Relaxed crystal structures

CdS (P4/nmm), relaxed in r2SCAN+rVV10:
{"group": "P4/nmm", "origin": 1, "cell": {"a": 4.598, "c": 4.097}, "sites": [["Cd", "2a", 0, 0, 0], ["S", "2c", 0, 0.5, 0.302]]}

LiCd3InS5 (Pm), relaxed in r2SCAN+rVV10:
{"group": "Pm", "cell": {"a": 7.124, "b": 4.092, "c": 16.411, "beta": 89.72}, "sites": [["S", "1a", 0, 0, 0.5], ["S", "1b", 0.5001, 0.5, 0.503], ["Li", "1a", 0.3336, 0, 0.4952], ["Li", "1b", 0.8334, 0.5, 0.5081], ["Cd", "1a", 0.0094, 0, 0.6534], ["Cd", "1b", 0.5093, 0.5, 0.6557], ["Cd", "1a", 0.0133, 0, 0.3475], ["Cd", "1b", 0.5132, 0.5, 0.3496], ["S", "1a", 0.3397, 0, 0.7106], ["S", "1b", 0.8419, 0.5, 0.7045], ["S", "1a", 0.347, 0, 0.2982], ["S", "1b", 0.8447, 0.5, 0.2919], ["In", "1a", 0.3313, 0, 0.8657], ["Cd", "1b", 0.8468, 0.5, 0.8612], ["Cd", "1a", 0.3382, 0, 0.1415], ["In", "1b", 0.852, 0.5, 0.1369], ["S", "1a", 0.0086, 0, 0.9148], ["S", "1b", 0.5033, 0.5, 0.9104], ["S", "1a", 0.6809, 0, 0.0915], ["S", "1b", 0.1755, 0.5, 0.0884]]}

LiMgCd2InS5 (Pm), relaxed in r2SCAN+rVV10:
{"group": "Pm", "cell": {"a": 7.073, "b": 4.069, "c": 16.398, "beta": 89.82}, "sites": [["S", "1a", 0, 0, 0.5], ["S", "1b", 0.5, 0.5, 0.5012], ["Li", "1a", 0.3329, 0, 0.4979], ["Li", "1b", 0.8329, 0.5, 0.5036], ["Cd", "1a", -0.0038, 0, 0.6535], ["Cd", "1b", 0.502, 0.5, 0.6542], ["Cd", "1a", 0.0042, 0, 0.3472], ["Cd", "1b", 0.4977, 0.5, 0.3478], ["S", "1a", 0.3306, 0, 0.7085], ["S", "1b", 0.8323, 0.5, 0.7081], ["S", "1a", 0.3354, 0, 0.2927], ["S", "1b", 0.833, 0.5, 0.2925], ["In", "1a", 0.321, 0, 0.8639], ["Mg", "1b", 0.8362, 0.5, 0.8589], ["Mg", "1a", 0.3297, 0, 0.142], ["In", "1b", 0.8441, 0.5, 0.1373], ["S", "1a", -0.0089, 0, 0.906], ["S", "1b", 0.4997, 0.5, 0.9065], ["S", "1a", 0.6659, 0, 0.0941], ["S", "1b", 0.1742, 0.5, 0.0952]]}

LiCdScS3 (R-3m), relaxed in r2SCAN+rVV10:
{"group": "R-3m", "cell": {"a": 3.965, "c": 56.358}, "sites": [["Li", "6c", 0, 0, 0.3483], ["Sc", "6c", 0, 0, 0.058], ["Cd", "6c", 0, 0, 0.4615], ["S", "6c", 0, 0, 0.6956], ["S", "6c", 0, 0, 0.4107], ["S", "6c", 0, 0, 0.8073]]}

LiCdGaS3 (Pnnm), relaxed in r2SCAN+rVV10:
{"group": "Pnnm", "cell": {"a": 6.951, "b": 18.797, "c": 3.883}, "sites": [["Li", "4g", 0.3734, 0.2288, 0], ["Cd", "4g", 1.0096, 0.1174, 0], ["Ga", "4g", 0.0388, 0.3762, 0], ["S", "4g", 0.0505, 0.2557, 0], ["S", "4g", 0.3258, 0.4316, 0], ["S", "4g", 0.372, 0.0887, 0]]}

LiMgCd3Zn3InS9 (Pm), relaxed in r2SCAN+rVV10:
{"group": "Pm", "cell": {"a": 6.928, "b": 3.965, "c": 29.089, "beta": 89.79}, "sites": [["S", "1a", 0, 0, 0.4986], ["S", "1b", 0.4999, 0.5, 0.5084], ["Li", "1a", 0.3263, 0, 0.5155], ["Li", "1b", 0.8267, 0.5, 0.4915], ["Cd", "1a", -0.0748, 0, 0.583], ["Zn", "1b", 0.4457, 0.5, 0.5869], ["S", "1a", 0.284, 0, 0.6091], ["S", "1b", 0.7546, 0.5, 0.6181], ["Cd", "1a", 0.2827, 0, 0.6963], ["Zn", "1b", 0.7729, 0.5, 0.6981], ["S", "1a", 0.9307, 0, 0.7204], ["S", "1b", 0.461, 0.5, 0.7291], ["Cd", "1a", -0.0575, 0, 0.8073], ["Zn", "1b", 0.4533, 0.5, 0.8093], ["S", "1a", 0.2942, 0, 0.8342], ["S", "1b", 0.7625, 0.5, 0.8378], ["In", "1a", 0.2766, 0, 0.9225], ["Mg", "1b", 0.785, 0.5, 0.9221], ["S", "1a", 0.9455, 0, 0.9487], ["S", "1b", 0.4516, 0.5, 0.9512], ["Cd", "1b", 0.4276, 0.5, 0.424], ["Zn", "1a", -0.0518, 0, 0.42], ["S", "1b", 0.7872, 0.5, 0.3978], ["S", "1a", 0.2582, 0, 0.3889], ["Cd", "1b", 0.7877, 0.5, 0.3106], ["Zn", "1a", 0.2788, 0, 0.309], ["S", "1b", 0.4366, 0.5, 0.2863], ["S", "1a", -0.0321, 0, 0.2781], ["Cd", "1b", 0.4487, 0.5, 0.1994], ["Zn", "1a", -0.0383, 0, 0.1981], ["S", "1b", 0.8024, 0.5, 0.1734], ["S", "1a", 0.2705, 0, 0.1683], ["In", "1b", 0.8033, 0.5, 0.0853], ["Mg", "1a", 0.2814, 0, 0.0837], ["S", "1b", 0.1275, 0.5, 0.0547], ["S", "1a", 0.6213, 0, 0.0593]]}

LiMgCd2ZnInS6 (P2/m), relaxed in r2SCAN+rVV10:
{"group": "P2/m", "cell": {"a": 7.037, "b": 3.999, "c": 19.531, "beta": 89.72}, "sites": [["Zn", "2m", 0.1673, 0, 0.0519], ["Li", "2n", 0.6706, 0.5, 0.0533], ["S", "2m", 0.8455, 0, 0.075], ["S", "2n", 0.3297, 0.5, 0.0773], ["Cd", "2m", 0.8326, 0, 0.2048], ["Cd", "2n", 0.319, 0.5, 0.2067], ["S", "2m", 0.4971, 0, 0.2516], ["S", "2n", -0.0078, 0.5, 0.2553], ["In", "2m", 0.4881, 0, 0.382], ["Mg", "2n", 0.001, 0.5, 0.3819], ["S", "2m", 0.1607, 0, 0.4218], ["S", "2n", 0.6652, 0.5, 0.4207]]}

LiCd4Zn6InS12 (P2/m), relaxed in r2SCAN+rVV10:
{"group": "P2/m", "cell": {"a": 6.883, "b": 3.923, "c": 38.554, "beta": 93.48}, "sites": [["Zn", "2m", 0.1767, 0, 0.0261], ["Li", "2n", 0.6803, 0.5, 0.027], ["S", "2m", 0.8579, 0, 0.0391], ["S", "2n", 0.3454, 0.5, 0.0391], ["Zn", "2m", 0.8729, 0, 0.0999], ["Zn", "2n", 0.3669, 0.5, 0.0996], ["S", "2m", 0.5432, 0, 0.1161], ["S", "2n", 0.0455, 0.5, 0.1194], ["Cd", "2m", 0.5588, 0, 0.1818], ["Zn", "2n", 0.0641, 0.5, 0.1802], ["S", "2m", 0.9178, 0, 0.1994], ["S", "2n", 0.3802, 0.5, 0.2053], ["Cd", "2m", 0.9321, 0, 0.2649], ["Zn", "2n", 0.4188, 0.5, 0.266], ["S", "2m", 0.5854, 0, 0.2832], ["S", "2n", 0.1186, 0.5, 0.2905], ["Cd", "2m", 0.6205, 0, 0.349], ["Zn", "2n", 0.133, 0.5, 0.351], ["S", "2m", 0.9796, 0, 0.3702], ["S", "2n", 0.4495, 0.5, 0.3731], ["In", "2m", 0.9969, 0, 0.4367], ["Cd", "2n", 0.4759, 0.5, 0.4397], ["S", "2m", 0.3183, 0, 0.4655], ["S", "2n", 0.8304, 0.5, 0.4586]]}

LiMgCd2BeInS6 (P2/m), relaxed in r2SCAN+rVV10:
{"group": "P2/m", "cell": {"a": 7.004, "b": 3.904, "c": 19.432, "beta": 89.18}, "sites": [["Be", "2m", 0.1545, 0, 0.0426], ["Li", "2n", 0.6588, 0.5, 0.0535], ["S", "2m", 0.8619, 0, 0.0691], ["S", "2n", 0.2985, 0.5, 0.0706], ["Cd", "2m", 0.8313, 0, 0.2002], ["Cd", "2n", 0.3121, 0.5, 0.1992], ["S", "2m", 0.4946, 0, 0.2467], ["S", "2n", 0.9902, 0.5, 0.2536], ["In", "2m", 0.4844, 0, 0.3781], ["Mg", "2n", -0.0028, 0.5, 0.3804], ["S", "2m", 0.1594, 0, 0.422], ["S", "2n", 0.6624, 0.5, 0.4197]]}

LiMgCd4Zn5InS12 (P2/m), relaxed in r2SCAN+rVV10:
{"group": "P2/m", "cell": {"a": 6.928, "b": 3.941, "c": 38.631, "beta": 89.43}, "sites": [["Zn", "2m", 0.1655, 0, 0.0272], ["Li", "2n", 0.6647, 0.5, 0.0261], ["S", "2m", 0.8384, 0, 0.0367], ["S", "2n", 0.3265, 0.5, 0.0417], ["Cd", "2m", 0.8269, 0, 0.102], ["Zn", "2n", 0.3209, 0.5, 0.1023], ["S", "2m", 0.4763, 0, 0.1201], ["S", "2n", 0.009, 0.5, 0.126], ["Cd", "2m", 0.4958, 0, 0.1853], ["Zn", "2n", -0.0038, 0.5, 0.1865], ["S", "2m", 0.1476, 0, 0.205], ["S", "2n", 0.6805, 0.5, 0.2086], ["Cd", "2m", 0.1662, 0, 0.2701], ["Zn", "2n", 0.6676, 0.5, 0.2692], ["S", "2m", 0.8158, 0, 0.2882], ["S", "2n", 0.3543, 0.5, 0.2926], ["Cd", "2m", 0.8369, 0, 0.3534], ["Zn", "2n", 0.3355, 0.5, 0.3529], ["S", "2m", 0.486, 0, 0.3731], ["S", "2n", 0.0238, 0.5, 0.375], ["In", "2m", 0.4851, 0, 0.439], ["Mg", "2n", 0.0083, 0.5, 0.4392], ["S", "2m", 0.1603, 0, 0.4622], ["S", "2n", 0.6688, 0.5, 0.458]]}
